Relaxed structures from a DFT study of these cases:
- a 2-atom Sb cluster on bare GaN(10-10)
- a single Sb adatom on bare GaN(10-10)
- a 3-atom Sb cluster on bare GaN(10-10)
- a 4-atom Sb cluster on bare GaN(10-10)
- a 5-atom Sb cluster on bare GaN(10-10)
- a 6-atom Sb cluster on bare GaN(10-10)

They can include metastable forms and reference structures, such as a clean host or a free molecule. Learned potentials proposed many of the starting structures, and made any amorphous part.

A slab (Ga48N48Sb5, net moment 1 μB), relaxed in r2SCAN+rVV10 with the first 48 atoms held:
101
Lattice="10.8451 0 0 -4.9375 9.0948 0 0 0 27.6" pbc="T T F"
N 8.517 0.959 2
N 0.464 2.475 2
N 3.256 3.991 2
N 6.048 5.507 2
N -2.005 7.022 2
N 0.787 8.538 2
Ga 1.319 0.9 2.248
Ga 4.111 2.416 2.248
Ga 6.903 3.932 2.248
Ga -1.15 5.448 2.248
Ga 1.642 6.964 2.248
Ga 4.434 8.479 2.248
Ga 6.825 0.746 2.797
Ga -1.228 2.262 2.797
Ga 1.564 3.778 2.797
Ga 4.356 5.293 2.797
Ga -3.697 6.809 2.797
Ga -0.904 8.325 2.797
N 3.105 0.939 2.882
N 5.898 2.455 2.882
N -2.156 3.97 2.882
N 0.637 5.486 2.882
N 3.429 7.002 2.882
N -4.624 8.518 2.882
N 7.118 0.207 4.729
N -0.935 1.723 4.729
N 1.857 3.238 4.729
N 4.649 4.754 4.729
N -3.404 6.27 4.729
N -0.612 7.786 4.729
Ga -0.011 0.02 4.779
Ga 2.781 1.536 4.779
Ga 5.573 3.052 4.779
Ga -2.48 4.567 4.779
Ga 0.312 6.083 4.779
Ga 3.105 7.599 4.779
N 1.699 0.199 5.649
Ga 8.215 1.514 5.622
N 4.491 1.715 5.649
Ga 0.162 3.03 5.622
N 7.284 3.231 5.649
Ga 2.955 4.546 5.622
N -0.77 4.747 5.649
Ga 5.747 6.062 5.622
N 2.023 6.263 5.649
Ga -2.306 7.578 5.622
N 4.815 7.778 5.649
Ga 0.486 9.093 5.622
Ga 1.395 0.76 7.508
N 8.509 0.957 7.471
Ga 4.182 2.28 7.493
N 0.462 2.478 7.484
Ga 6.971 3.807 7.486
N 3.262 3.995 7.471
Ga -1.081 5.32 7.497
N 6.047 5.514 7.471
Ga 1.71 6.838 7.486
N -2.008 7.029 7.48
Ga 4.51 8.346 7.493
N 0.781 8.543 7.471
Ga 6.811 0.76 8.393
N 3.1 0.977 8.409
Ga 9.597 2.255 8.375
N 5.89 2.479 8.393
Ga 1.58 3.791 8.375
N 8.679 3.979 8.405
Ga 4.352 5.313 8.392
N 0.634 5.5 8.406
Ga -3.712 6.836 8.403
N 3.412 7.022 8.392
Ga -0.918 8.353 8.403
N 6.192 8.543 8.408
N 7.127 0.215 10.209
N 9.908 1.702 10.249
Ga 5.571 3.028 10.22
N 1.872 3.228 10.249
Ga 8.324 4.556 10.225
N 4.637 4.75 10.208
Ga 0.344 6.112 10.226
N 7.424 6.255 10.222
Ga 3.125 7.589 10.218
N -0.59 7.793 10.222
Ga 2.767 1.439 10.303
Ga -4.86 9.074 10.301
Ga 0.117 3.113 10.886
N -0.781 4.764 11.146
N 1.732 0.136 11.157
N 4.512 1.71 11.196
N 7.268 3.218 11.211
Ga 5.756 6.015 11.237
N 2.042 6.267 11.207
Ga -2.301 7.569 11.234
N 4.808 7.759 11.19
Ga 0.52 9.059 11.24
Ga 8.219 1.46 11.278
Ga 2.997 4.514 11.275
Sb 4.004 2.724 13.038
Sb 6.64 4.205 13.045
Sb -1.3 5.734 13.026
Sb 1.559 7.327 13.045
Sb 4.241 8.731 13.037

A slab (Ga48N48Sb5, net moment 1 μB), relaxed in r2SCAN+rVV10 with the first 48 atoms held:
101
Lattice="10.8451 0 0 -4.9375 9.0948 0 0 0 27.6" pbc="T T F"
N 8.517 0.959 2
N 0.464 2.475 2
N 3.256 3.991 2
N 6.048 5.507 2
N -2.005 7.022 2
N 0.787 8.538 2
Ga 1.319 0.9 2.248
Ga 4.111 2.416 2.248
Ga 6.903 3.932 2.248
Ga -1.15 5.448 2.248
Ga 1.642 6.964 2.248
Ga 4.434 8.479 2.248
Ga 6.825 0.746 2.797
Ga -1.228 2.262 2.797
Ga 1.564 3.778 2.797
Ga 4.356 5.293 2.797
Ga -3.697 6.809 2.797
Ga -0.904 8.325 2.797
N 3.105 0.939 2.882
N 5.898 2.455 2.882
N -2.156 3.97 2.882
N 0.637 5.486 2.882
N 3.429 7.002 2.882
N -4.624 8.518 2.882
N 7.118 0.207 4.729
N -0.935 1.723 4.729
N 1.857 3.238 4.729
N 4.649 4.754 4.729
N -3.404 6.27 4.729
N -0.612 7.786 4.729
Ga -0.011 0.02 4.779
Ga 2.781 1.536 4.779
Ga 5.573 3.052 4.779
Ga -2.48 4.567 4.779
Ga 0.312 6.083 4.779
Ga 3.105 7.599 4.779
N 1.699 0.199 5.649
Ga 8.215 1.514 5.622
N 4.491 1.715 5.649
Ga 0.162 3.03 5.622
N 7.284 3.231 5.649
Ga 2.955 4.546 5.622
N -0.77 4.747 5.649
Ga 5.747 6.062 5.622
N 2.023 6.263 5.649
Ga -2.306 7.578 5.622
N 4.815 7.778 5.649
Ga 0.486 9.093 5.622
Ga 1.395 0.77 7.49
N 8.519 0.96 7.472
Ga 4.189 2.274 7.513
N 0.456 2.475 7.479
Ga 6.97 3.8 7.493
N 3.259 3.991 7.483
Ga -1.073 5.31 7.502
N 6.048 5.51 7.464
Ga 1.715 6.829 7.507
N -2.009 7.017 7.468
Ga 4.504 8.345 7.485
N 0.785 8.547 7.488
Ga 6.83 0.779 8.38
N 3.08 0.95 8.413
Ga 9.589 2.286 8.379
N 5.897 2.487 8.42
Ga 1.542 3.805 8.356
N 8.663 3.99 8.392
Ga 4.365 5.323 8.372
N 0.623 5.514 8.404
Ga 7.141 6.818 8.386
N 3.432 7.036 8.404
Ga -0.931 8.325 8.378
N -4.634 8.535 8.38
N 7.147 0.215 10.246
N 9.905 1.694 10.214
N 1.877 3.199 10.24
N 4.669 4.747 10.225
N 7.426 6.272 10.201
N -0.629 7.764 10.245
Ga 5.902 9.073 10.198
Ga 2.829 1.503 10.29
Ga 5.579 3.02 10.305
Ga -2.45 4.567 10.253
Ga 0.324 6.055 10.331
Ga 3.093 7.565 10.273
Ga 5.359 0.113 10.864
Ga 2.893 4.679 10.862
Ga 0.107 3.105 10.98
N 4.502 1.702 11.138
N -0.766 4.71 11.103
N 2.034 6.262 11.123
N 1.675 0.173 11.186
N 7.303 3.263 11.244
Ga -2.317 7.519 11.233
N 4.831 7.779 11.194
Ga 8.235 1.518 11.282
Ga 5.772 6.033 11.251
Sb 1.045 1.001 13.034
Sb 4.346 8.782 13.034
Sb 6.761 4.361 13.081
Sb -1.874 6.248 13.493
Sb -3.502 8.042 14.97

A slab (Ga48N48Sb5, net moment 1 μB), relaxed in PBEsol with the first 48 atoms held:
101
Lattice="10.8451 0 0 -4.9375 9.0948 0 0 0 27.6" pbc="T T F"
N 8.517 0.959 2
N 0.464 2.475 2
N 3.256 3.991 2
N 6.048 5.507 2
N -2.005 7.022 2
N 0.787 8.538 2
Ga 1.319 0.9 2.248
Ga 4.111 2.416 2.248
Ga 6.903 3.932 2.248
Ga -1.15 5.448 2.248
Ga 1.642 6.964 2.248
Ga 4.434 8.479 2.248
Ga 6.825 0.746 2.797
Ga -1.228 2.262 2.797
Ga 1.564 3.778 2.797
Ga 4.356 5.293 2.797
Ga -3.697 6.809 2.797
Ga -0.904 8.325 2.797
N 3.105 0.939 2.882
N 5.898 2.455 2.882
N -2.156 3.97 2.882
N 0.637 5.486 2.882
N 3.429 7.002 2.882
N -4.624 8.518 2.882
N 7.118 0.207 4.729
N -0.935 1.723 4.729
N 1.857 3.238 4.729
N 4.649 4.754 4.729
N -3.404 6.27 4.729
N -0.612 7.786 4.729
Ga -0.011 0.02 4.779
Ga 2.781 1.536 4.779
Ga 5.573 3.052 4.779
Ga -2.48 4.567 4.779
Ga 0.312 6.083 4.779
Ga 3.105 7.599 4.779
N 1.699 0.199 5.649
Ga 8.215 1.514 5.622
N 4.491 1.715 5.649
Ga 0.162 3.03 5.622
N 7.284 3.231 5.649
Ga 2.955 4.546 5.622
N -0.77 4.747 5.649
Ga 5.747 6.062 5.622
N 2.023 6.263 5.649
Ga -2.306 7.578 5.622
N 4.815 7.778 5.649
Ga 0.486 9.093 5.622
Ga 1.395 0.76 7.512
N 8.509 0.957 7.474
Ga 4.182 2.28 7.497
N 0.462 2.479 7.486
Ga 6.971 3.807 7.49
N 3.262 3.996 7.474
Ga -1.081 5.321 7.5
N 6.047 5.515 7.474
Ga 1.71 6.838 7.49
N -2.008 7.029 7.482
Ga 4.51 8.346 7.497
N 0.781 8.543 7.474
Ga 6.812 0.759 8.399
N 3.099 0.978 8.418
Ga 9.598 2.255 8.383
N 5.89 2.479 8.402
Ga 1.581 3.79 8.383
N 8.68 3.98 8.414
Ga 4.353 5.312 8.399
N 0.634 5.5 8.413
Ga -3.712 6.836 8.408
N 3.412 7.022 8.402
Ga -0.919 8.353 8.408
N 6.191 8.544 8.418
N 7.125 0.215 10.219
Ga 5.573 3.03 10.231
Ga 8.325 4.559 10.235
N 4.638 4.753 10.219
Ga 0.342 6.113 10.235
N 7.423 6.259 10.228
Ga 3.122 7.588 10.231
N -0.592 7.795 10.228
Ga 2.767 1.44 10.313
N 9.907 1.702 10.258
N 1.876 3.23 10.258
Ga -4.861 9.074 10.313
Ga 0.117 3.114 10.894
N 1.731 0.141 11.18
N 4.512 1.711 11.209
N 7.273 3.217 11.223
N -0.78 4.767 11.164
N 2.04 6.263 11.223
Ga -2.302 7.57 11.242
N 4.807 7.758 11.209
Ga 8.218 1.459 11.291
Ga 3 4.514 11.29
Ga 5.758 6.016 11.25
Ga 0.518 9.059 11.25
Sb 4.024 2.731 13.047
Sb -1.31 5.744 13.032
Sb 4.218 8.722 13.047
Sb 6.661 4.214 13.051
Sb 1.536 7.319 13.052

A slab (Ga48N48Sb5, net moment 1 μB), relaxed in rev-vdW-DF2 with the first 48 atoms held:
101
Lattice="10.8451 0 0 -4.9375 9.0948 0 0 0 27.6" pbc="T T F"
N 8.517 0.959 2
N 0.464 2.475 2
N 3.256 3.991 2
N 6.048 5.507 2
N -2.005 7.022 2
N 0.787 8.538 2
Ga 1.319 0.9 2.248
Ga 4.111 2.416 2.248
Ga 6.903 3.932 2.248
Ga -1.15 5.448 2.248
Ga 1.642 6.964 2.248
Ga 4.434 8.479 2.248
Ga 6.825 0.746 2.797
Ga -1.228 2.262 2.797
Ga 1.564 3.778 2.797
Ga 4.356 5.293 2.797
Ga -3.697 6.809 2.797
Ga -0.904 8.325 2.797
N 3.105 0.939 2.882
N 5.898 2.455 2.882
N -2.156 3.97 2.882
N 0.637 5.486 2.882
N 3.429 7.002 2.882
N -4.624 8.518 2.882
N 7.118 0.207 4.729
N -0.935 1.723 4.729
N 1.857 3.238 4.729
N 4.649 4.754 4.729
N -3.404 6.27 4.729
N -0.612 7.786 4.729
Ga -0.011 0.02 4.779
Ga 2.781 1.536 4.779
Ga 5.573 3.052 4.779
Ga -2.48 4.567 4.779
Ga 0.312 6.083 4.779
Ga 3.105 7.599 4.779
N 1.699 0.199 5.649
Ga 8.215 1.514 5.622
N 4.491 1.715 5.649
Ga 0.162 3.03 5.622
N 7.284 3.231 5.649
Ga 2.955 4.546 5.622
N -0.77 4.747 5.649
Ga 5.747 6.062 5.622
N 2.023 6.263 5.649
Ga -2.306 7.578 5.622
N 4.815 7.778 5.649
Ga 0.486 9.093 5.622
Ga 1.396 0.758 7.527
N 8.508 0.958 7.489
Ga 4.183 2.277 7.515
N 0.461 2.48 7.5
Ga 6.972 3.803 7.509
N 3.262 3.997 7.489
Ga -1.079 5.318 7.518
N 6.045 5.515 7.49
Ga 1.712 6.835 7.509
N -2.009 7.03 7.498
Ga 4.512 8.342 7.515
N 0.781 8.545 7.49
Ga 6.815 0.755 8.437
Ga 9.6 2.253 8.414
N 5.889 2.479 8.438
Ga 1.581 3.787 8.414
N 8.679 3.982 8.45
Ga 4.354 5.306 8.437
N 0.633 5.502 8.449
Ga 7.136 6.83 8.444
N 3.413 7.022 8.439
Ga -0.915 8.347 8.444
N 3.099 0.976 8.451
N 6.193 8.544 8.451
N 7.128 0.216 10.273
N 9.905 1.701 10.299
Ga 5.572 3.026 10.281
N 1.878 3.231 10.299
Ga 8.327 4.555 10.285
N 4.636 4.751 10.272
Ga 0.344 6.108 10.285
N 7.424 6.26 10.28
Ga 3.127 7.586 10.281
N -0.594 7.794 10.28
Ga 2.768 1.439 10.356
Ga -4.86 9.073 10.356
Ga 0.125 3.1 10.977
N -0.779 4.765 11.24
N 1.725 0.153 11.252
N 4.507 1.712 11.278
N 7.269 3.22 11.293
Ga 5.76 6.011 11.323
N 2.039 6.269 11.293
Ga -2.302 7.571 11.321
N 4.81 7.763 11.278
Ga 0.521 9.055 11.323
Ga 8.223 1.459 11.363
Ga 2.997 4.509 11.363
Sb 3.987 2.706 13.139
Sb 6.651 4.205 13.146
Sb -1.307 5.738 13.13
Sb 1.549 7.323 13.146
Sb 4.26 8.742 13.139

A slab (Ga48N48Sb5, net moment 1 μB), relaxed in PBEsol with the first 48 atoms held:
101
Lattice="10.8451 0 0 -4.9375 9.0948 0 0 0 27.6" pbc="T T F"
N 8.517 0.959 2
N 0.464 2.475 2
N 3.256 3.991 2
N 6.048 5.507 2
N -2.005 7.022 2
N 0.787 8.538 2
Ga 1.319 0.9 2.248
Ga 4.111 2.416 2.248
Ga 6.903 3.932 2.248
Ga -1.15 5.448 2.248
Ga 1.642 6.964 2.248
Ga 4.434 8.479 2.248
Ga 6.825 0.746 2.797
Ga -1.228 2.262 2.797
Ga 1.564 3.778 2.797
Ga 4.356 5.293 2.797
Ga -3.697 6.809 2.797
Ga -0.904 8.325 2.797
N 3.105 0.939 2.882
N 5.898 2.455 2.882
N -2.156 3.97 2.882
N 0.637 5.486 2.882
N 3.429 7.002 2.882
N -4.624 8.518 2.882
N 7.118 0.207 4.729
N -0.935 1.723 4.729
N 1.857 3.238 4.729
N 4.649 4.754 4.729
N -3.404 6.27 4.729
N -0.612 7.786 4.729
Ga -0.011 0.02 4.779
Ga 2.781 1.536 4.779
Ga 5.573 3.052 4.779
Ga -2.48 4.567 4.779
Ga 0.312 6.083 4.779
Ga 3.105 7.599 4.779
N 1.699 0.199 5.649
Ga 8.215 1.514 5.622
N 4.491 1.715 5.649
Ga 0.162 3.03 5.622
N 7.284 3.231 5.649
Ga 2.955 4.546 5.622
N -0.77 4.747 5.649
Ga 5.747 6.062 5.622
N 2.023 6.263 5.649
Ga -2.306 7.578 5.622
N 4.815 7.778 5.649
Ga 0.486 9.093 5.622
Ga 1.395 0.769 7.493
N 8.518 0.962 7.477
Ga 4.19 2.274 7.517
N 0.456 2.476 7.483
Ga 6.973 3.8 7.499
N 3.257 3.991 7.487
Ga -1.073 5.31 7.508
N 6.048 5.51 7.467
Ga 1.715 6.828 7.514
N -2.009 7.018 7.472
Ga 4.504 8.345 7.489
N 0.785 8.546 7.493
Ga 6.829 0.778 8.388
N 3.081 0.95 8.419
Ga 9.59 2.287 8.387
N 5.897 2.487 8.428
Ga 1.54 3.805 8.367
N 8.665 3.992 8.407
Ga 4.365 5.323 8.379
N 0.621 5.514 8.42
Ga 7.141 6.817 8.392
N 3.431 7.037 8.416
Ga -0.931 8.324 8.388
N 6.21 8.535 8.386
N 9.904 1.694 10.227
N 4.67 4.749 10.235
N 7.427 6.272 10.208
Ga 5.905 9.075 10.21
N 7.148 0.212 10.261
Ga 2.83 1.505 10.297
Ga 5.579 3.021 10.315
N 1.874 3.199 10.257
Ga -2.449 4.568 10.275
Ga 3.097 7.565 10.29
N -0.631 7.762 10.261
Ga 0.324 6.055 10.351
Ga 5.354 0.118 10.87
Ga 2.892 4.685 10.868
Ga 0.104 3.104 11.006
N 1.678 0.176 11.191
N 4.499 1.708 11.158
N -0.768 4.719 11.152
N 2.034 6.267 11.151
Ga -2.324 7.521 11.246
N 4.837 7.779 11.213
Ga 8.234 1.519 11.289
N 7.299 3.261 11.258
Ga 5.777 6.033 11.266
Sb 1.068 1.008 13.044
Sb 6.747 4.369 13.088
Sb 4.385 8.776 13.057
Sb -1.918 6.238 13.5
Sb -3.806 7.893 14.837

A slab (Ga48N48Sb5, net moment 1 μB), relaxed in rev-vdW-DF2 with the first 48 atoms held:
101
Lattice="10.8451 0 0 -4.9375 9.0948 0 0 0 27.6" pbc="T T F"
N 8.517 0.959 2
N 0.464 2.475 2
N 3.256 3.991 2
N 6.048 5.507 2
N -2.005 7.022 2
N 0.787 8.538 2
Ga 1.319 0.9 2.248
Ga 4.111 2.416 2.248
Ga 6.903 3.932 2.248
Ga -1.15 5.448 2.248
Ga 1.642 6.964 2.248
Ga 4.434 8.479 2.248
Ga 6.825 0.746 2.797
Ga -1.228 2.262 2.797
Ga 1.564 3.778 2.797
Ga 4.356 5.293 2.797
Ga -3.697 6.809 2.797
Ga -0.904 8.325 2.797
N 3.105 0.939 2.882
N 5.898 2.455 2.882
N -2.156 3.97 2.882
N 0.637 5.486 2.882
N 3.429 7.002 2.882
N -4.624 8.518 2.882
N 7.118 0.207 4.729
N -0.935 1.723 4.729
N 1.857 3.238 4.729
N 4.649 4.754 4.729
N -3.404 6.27 4.729
N -0.612 7.786 4.729
Ga -0.011 0.02 4.779
Ga 2.781 1.536 4.779
Ga 5.573 3.052 4.779
Ga -2.48 4.567 4.779
Ga 0.312 6.083 4.779
Ga 3.105 7.599 4.779
N 1.699 0.199 5.649
Ga 8.215 1.514 5.622
N 4.491 1.715 5.649
Ga 0.162 3.03 5.622
N 7.284 3.231 5.649
Ga 2.955 4.546 5.622
N -0.77 4.747 5.649
Ga 5.747 6.062 5.622
N 2.023 6.263 5.649
Ga -2.306 7.578 5.622
N 4.815 7.778 5.649
Ga 0.486 9.093 5.622
Ga 1.396 0.766 7.513
N 8.518 0.961 7.491
Ga 4.191 2.271 7.535
N 0.455 2.476 7.497
Ga 6.974 3.796 7.516
N 3.258 3.993 7.501
Ga -1.071 5.307 7.525
N 6.049 5.512 7.484
Ga 1.716 6.825 7.53
N -2.011 7.019 7.488
Ga 4.507 8.34 7.508
N 0.784 8.548 7.506
Ga 6.832 0.773 8.422
Ga 9.592 2.28 8.424
Ga 1.544 3.801 8.397
N 8.664 3.991 8.441
Ga 4.368 5.318 8.414
Ga 7.144 6.812 8.433
Ga -0.928 8.321 8.42
N -4.634 8.536 8.427
N 3.081 0.951 8.457
N 5.896 2.487 8.464
N 0.622 5.515 8.453
N 3.43 7.036 8.45
N 7.149 0.215 10.304
N 9.903 1.693 10.277
N 1.875 3.2 10.297
Ga -2.449 4.562 10.318
N 4.673 4.75 10.283
N 7.427 6.272 10.265
Ga 3.099 7.562 10.337
N -0.632 7.764 10.303
Ga 5.906 9.069 10.264
Ga 2.829 1.499 10.352
Ga 5.581 3.017 10.365
Ga 0.326 6.053 10.396
Ga 5.36 0.111 10.954
Ga 2.896 4.677 10.952
Ga 0.107 3.102 11.071
N 4.497 1.71 11.237
N -0.771 4.721 11.211
N 2.031 6.271 11.225
N 1.675 0.176 11.274
N 7.301 3.261 11.328
Ga 5.777 6.028 11.343
Ga -2.315 7.515 11.324
N 4.832 7.78 11.284
Ga 8.238 1.51 11.373
Sb 1.058 1.022 13.138
Sb 4.347 8.771 13.145
Sb 6.755 4.348 13.185
Sb -1.847 6.232 13.588
Sb -3.525 8.02 15.07

A slab (Ga48N48Sb6), relaxed in r2SCAN+rVV10 with the first 48 atoms held:
102
Lattice="10.8451 0 0 -4.9375 9.0948 0 0 0 27.6" pbc="T T F"
N 8.517 0.959 2
N 0.464 2.475 2
N 3.256 3.991 2
N 6.048 5.507 2
N -2.005 7.022 2
N 0.787 8.538 2
Ga 1.319 0.9 2.248
Ga 4.111 2.416 2.248
Ga 6.903 3.932 2.248
Ga -1.15 5.448 2.248
Ga 1.642 6.964 2.248
Ga 4.434 8.479 2.248
Ga 6.825 0.746 2.797
Ga -1.228 2.262 2.797
Ga 1.564 3.778 2.797
Ga 4.356 5.293 2.797
Ga -3.697 6.809 2.797
Ga -0.904 8.325 2.797
N 3.105 0.939 2.882
N 5.898 2.455 2.882
N -2.156 3.97 2.882
N 0.637 5.486 2.882
N 3.429 7.002 2.882
N -4.624 8.518 2.882
N 7.118 0.207 4.729
N -0.935 1.723 4.729
N 1.857 3.238 4.729
N 4.649 4.754 4.729
N -3.404 6.27 4.729
N -0.612 7.786 4.729
Ga -0.011 0.02 4.779
Ga 2.781 1.536 4.779
Ga 5.573 3.052 4.779
Ga -2.48 4.567 4.779
Ga 0.312 6.083 4.779
Ga 3.105 7.599 4.779
N 1.699 0.199 5.649
Ga 8.215 1.514 5.622
N 4.491 1.715 5.649
Ga 0.162 3.03 5.622
N 7.284 3.231 5.649
Ga 2.955 4.546 5.622
N -0.77 4.747 5.649
Ga 5.747 6.062 5.622
N 2.023 6.263 5.649
Ga -2.306 7.578 5.622
N 4.815 7.778 5.649
Ga 0.486 9.093 5.622
Ga 1.39 0.773 7.492
N 8.518 0.957 7.475
Ga 4.19 2.272 7.511
N 0.456 2.484 7.487
Ga 6.971 3.807 7.494
N 3.262 3.987 7.471
Ga -1.072 5.303 7.511
N 6.044 5.514 7.462
Ga 1.71 6.834 7.492
N -2.005 7.016 7.47
Ga 4.508 8.343 7.483
N 0.784 8.55 7.487
Ga 6.825 0.785 8.38
N 3.078 0.951 8.409
Ga 9.584 2.283 8.38
N 5.899 2.489 8.412
Ga 1.573 3.806 8.374
N 8.66 3.988 8.412
Ga 4.354 5.306 8.382
N 0.641 5.516 8.409
Ga 7.139 6.818 8.382
N 3.421 7.027 8.39
Ga -0.933 8.333 8.374
N 6.204 8.538 8.39
Ga 0.001 0 10.215
N 7.145 0.21 10.245
N 9.892 1.702 10.246
N 1.878 3.216 10.239
N 4.659 4.758 10.195
N 7.432 6.264 10.196
Ga 3.115 7.578 10.215
N -0.604 7.755 10.238
Ga 2.809 1.511 10.292
Ga 5.578 3.037 10.292
Ga -2.47 4.555 10.292
Ga 0.318 6.046 10.292
Ga 5.355 0.122 10.872
Ga 0.096 3.155 10.873
N 1.691 0.158 11.134
N 4.498 1.707 11.11
N -0.767 4.737 11.11
N 2.062 6.247 11.134
Ga 3.013 4.494 11.186
Ga 5.755 6.046 11.201
Ga -2.293 7.501 11.185
N 4.81 7.787 11.174
Ga 8.21 1.524 11.303
N 7.268 3.259 11.28
Sb 4.294 8.735 13.038
Sb 6.607 4.476 13.118
Sb 1.377 0.359 13.235
Sb 2.067 6.621 13.236
Sb 3.475 4.264 13.763
Sb -2.347 6.991 13.762

A slab (Ga48N48Sb6), relaxed in r2SCAN+rVV10 with the first 48 atoms held:
102
Lattice="10.8451 0 0 -4.9375 9.0948 0 0 0 27.6" pbc="T T F"
N 8.517 0.959 2
N 0.464 2.475 2
N 3.256 3.991 2
N 6.048 5.507 2
N -2.005 7.022 2
N 0.787 8.538 2
Ga 1.319 0.9 2.248
Ga 4.111 2.416 2.248
Ga 6.903 3.932 2.248
Ga -1.15 5.448 2.248
Ga 1.642 6.964 2.248
Ga 4.434 8.479 2.248
Ga 6.825 0.746 2.797
Ga -1.228 2.262 2.797
Ga 1.564 3.778 2.797
Ga 4.356 5.293 2.797
Ga -3.697 6.809 2.797
Ga -0.904 8.325 2.797
N 3.105 0.939 2.882
N 5.898 2.455 2.882
N -2.156 3.97 2.882
N 0.637 5.486 2.882
N 3.429 7.002 2.882
N -4.624 8.518 2.882
N 7.118 0.207 4.729
N -0.935 1.723 4.729
N 1.857 3.238 4.729
N 4.649 4.754 4.729
N -3.404 6.27 4.729
N -0.612 7.786 4.729
Ga -0.011 0.02 4.779
Ga 2.781 1.536 4.779
Ga 5.573 3.052 4.779
Ga -2.48 4.567 4.779
Ga 0.312 6.083 4.779
Ga 3.105 7.599 4.779
N 1.699 0.199 5.649
Ga 8.215 1.514 5.622
N 4.491 1.715 5.649
Ga 0.162 3.03 5.622
N 7.284 3.231 5.649
Ga 2.955 4.546 5.622
N -0.77 4.747 5.649
Ga 5.747 6.062 5.622
N 2.023 6.263 5.649
Ga -2.306 7.578 5.622
N 4.815 7.778 5.649
Ga 0.486 9.093 5.622
Ga 1.399 0.759 7.511
N 8.512 0.964 7.489
Ga 4.18 2.295 7.498
N 0.478 2.478 7.468
Ga 6.975 3.797 7.496
N 3.247 3.994 7.483
Ga -1.085 5.325 7.483
N 6.043 5.502 7.479
Ga 1.725 6.83 7.473
N -2.018 7.032 7.492
Ga 4.517 8.342 7.507
N 0.771 8.53 7.466
Ga 6.786 0.745 8.357
N 3.104 0.993 8.423
Ga -1.201 2.28 8.364
N 5.888 2.473 8.419
Ga 1.557 3.779 8.414
N -2.158 3.988 8.398
Ga 4.342 5.307 8.402
N 0.636 5.503 8.354
Ga 7.105 6.835 8.396
N 3.405 7.015 8.381
Ga -0.926 8.373 8.383
N -4.637 8.55 8.405
Ga 0.361 6.117 10.142
N 7.079 0.135 10.205
N -0.863 1.714 10.23
Ga -2.473 4.587 10.222
N 4.634 4.736 10.229
N -0.592 7.811 10.224
Ga 2.761 1.506 10.311
Ga 5.568 3.044 10.263
N 1.803 3.226 10.275
N 7.408 6.241 10.259
Ga 3.187 7.551 10.251
Ga -4.905 9.044 10.349
Ga 8.226 1.474 10.781
Ga -2.361 7.658 10.985
N 1.733 0.178 11.147
N 7.371 3.148 11.072
N -0.754 4.855 11.065
N 4.812 7.76 11.128
Ga 2.946 4.504 11.228
Ga 5.684 6.089 11.236
N 2.023 6.245 11.156
N 4.511 1.753 11.269
Ga 0.116 3.069 11.253
Ga 0.49 9.074 11.303
Sb -1.037 5.771 12.959
Sb 1.498 7.183 13.008
Sb 3.855 2.817 13.108
Sb 7.454 2.772 13.208
Sb 5.744 4.943 13.722
Sb -0.571 3.151 13.897

A slab (Ga48N48Sb6), relaxed in r2SCAN+rVV10 with the first 48 atoms held:
102
Lattice="10.8451 0 0 -4.9375 9.0948 0 0 0 27.6" pbc="T T F"
N 8.517 0.959 2
N 0.464 2.475 2
N 3.256 3.991 2
N 6.048 5.507 2
N -2.005 7.022 2
N 0.787 8.538 2
Ga 1.319 0.9 2.248
Ga 4.111 2.416 2.248
Ga 6.903 3.932 2.248
Ga -1.15 5.448 2.248
Ga 1.642 6.964 2.248
Ga 4.434 8.479 2.248
Ga 6.825 0.746 2.797
Ga -1.228 2.262 2.797
Ga 1.564 3.778 2.797
Ga 4.356 5.293 2.797
Ga -3.697 6.809 2.797
Ga -0.904 8.325 2.797
N 3.105 0.939 2.882
N 5.898 2.455 2.882
N -2.156 3.97 2.882
N 0.637 5.486 2.882
N 3.429 7.002 2.882
N -4.624 8.518 2.882
N 7.118 0.207 4.729
N -0.935 1.723 4.729
N 1.857 3.238 4.729
N 4.649 4.754 4.729
N -3.404 6.27 4.729
N -0.612 7.786 4.729
Ga -0.011 0.02 4.779
Ga 2.781 1.536 4.779
Ga 5.573 3.052 4.779
Ga -2.48 4.567 4.779
Ga 0.312 6.083 4.779
Ga 3.105 7.599 4.779
N 1.699 0.199 5.649
Ga 8.215 1.514 5.622
N 4.491 1.715 5.649
Ga 0.162 3.03 5.622
N 7.284 3.231 5.649
Ga 2.955 4.546 5.622
N -0.77 4.747 5.649
Ga 5.747 6.062 5.622
N 2.023 6.263 5.649
Ga -2.306 7.578 5.622
N 4.815 7.778 5.649
Ga 0.486 9.093 5.622
Ga 1.39 0.766 7.502
N 8.506 0.956 7.468
Ga 4.178 2.285 7.487
N 0.472 2.482 7.468
Ga 6.974 3.803 7.486
N 3.242 3.99 7.488
Ga -1.08 5.318 7.486
N 6.035 5.506 7.476
Ga 1.715 6.835 7.487
N -1.997 7.033 7.476
Ga 4.508 8.346 7.502
N 0.795 8.549 7.488
Ga 6.84 0.75 8.428
N 3.101 0.985 8.412
Ga -1.228 2.261 8.365
N 5.896 2.461 8.385
Ga 1.552 3.767 8.428
N -2.164 3.986 8.395
Ga 4.323 5.321 8.385
N 0.632 5.491 8.385
Ga -3.718 6.849 8.356
N 3.392 7.031 8.412
Ga -0.909 8.368 8.385
N -4.641 8.548 8.387
N -0.939 1.73 10.165
Ga 5.56 3.006 10.185
Ga -2.473 4.554 10.211
N 4.631 4.722 10.214
Ga 0.358 6.069 10.184
N -3.39 6.246 10.185
N -0.575 7.784 10.214
N 7.155 0.238 10.311
Ga 2.738 1.483 10.287
N 1.811 3.224 10.31
Ga 3.173 7.606 10.287
Ga -4.934 9.089 10.306
Ga 5.712 6.139 11.033
Ga -2.352 7.649 11.033
N 1.708 0.171 11.123
N 4.834 7.756 11.124
N 4.511 1.694 11.205
N 7.238 3.258 11.174
N -0.768 4.8 11.173
N 2.031 6.234 11.204
Ga 8.297 1.542 11.264
Ga 0.095 2.978 11.264
Ga 2.977 4.487 11.252
Ga 0.524 9.043 11.253
Sb 6.5 4.221 12.896
Sb -1.173 5.943 12.896
Sb 4.036 2.658 13.053
Sb 1.481 7.155 13.053
Sb -0.915 1.692 13.44
Sb -2.118 3.902 14.677
